Relaxed structures: Im-3m W(110) on Fd-3m TiW(110) [bcc (110)]

4 cells of W(110) on 1 of TiW(110), with [1-10] along [1-10]; the film is strained by +0.4% and +0.4% in the plane and −0.1% along its normal. The learned potential PET-MAD placed the film on the substrate, for up to three pairs of terminations. DFT then relaxed up to 6 Å on each side of the interface, with the rest of the substrate held and the rest of the film rigid, and the same atoms of each slab alone.

The slab of Fd-3m TiW(110) [bcc (110)] alone (12 Ti and 12 W atoms), relaxed in r2SCAN+rVV10:
24
Lattice="4.4839 0 0 0 6.3411 0 0 0 25.6" pbc="T T F"
Ti 2.243 3.147 7.179
Ti 0.001 4.777 7.181
W 2.243 0.003 7.36
W 0 1.574 7.365
W 4.483 3.178 9.422
W 2.242 4.745 9.422
Ti 2.241 1.586 9.462
Ti 4.483 6.337 9.464
W 2.242 0 11.683
W 0 1.585 11.683
Ti 2.242 3.171 11.683
Ti 0 4.756 11.683
Ti 0 0.014 13.922
Ti 2.242 1.573 13.923
W 0.001 3.159 13.895
W 2.242 4.769 13.895
Ti 2.243 3.171 16.115
Ti 0.001 4.758 16.115
W 2.243 0.006 16.159
W 0.001 1.581 16.159
W 0.001 3.214 18.205
W 2.243 4.715 18.205
Ti 2.243 1.643 18.412
Ti 0.001 6.286 18.412

The strained slab of Im-3m W(110) alone (24 W atoms), relaxed in r2SCAN+rVV10:
24
Lattice="4.4839 0 0 0 6.3411 0 0 0 24" pbc="T T F"
W 2.247 0.017 6.501
W 0.006 1.602 6.501
W 2.248 3.187 6.501
W 0.006 4.772 6.501
W 0.005 0.018 8.653
W 2.247 1.603 8.653
W 0.005 3.188 8.653
W 2.247 4.773 8.653
W 2.248 0.018 10.887
W 0.006 1.603 10.887
W 2.248 3.188 10.887
W 0.006 4.774 10.887
W 0.006 0.018 13.117
W 2.248 1.604 13.117
W 0.006 3.189 13.117
W 2.248 4.774 13.117
W 2.248 0.017 15.34
W 0.006 1.602 15.34
W 2.248 3.187 15.34
W 0.006 4.773 15.34
W 0.003 0.017 17.485
W 2.245 1.602 17.485
W 0.003 3.187 17.485
W 2.245 4.772 17.485
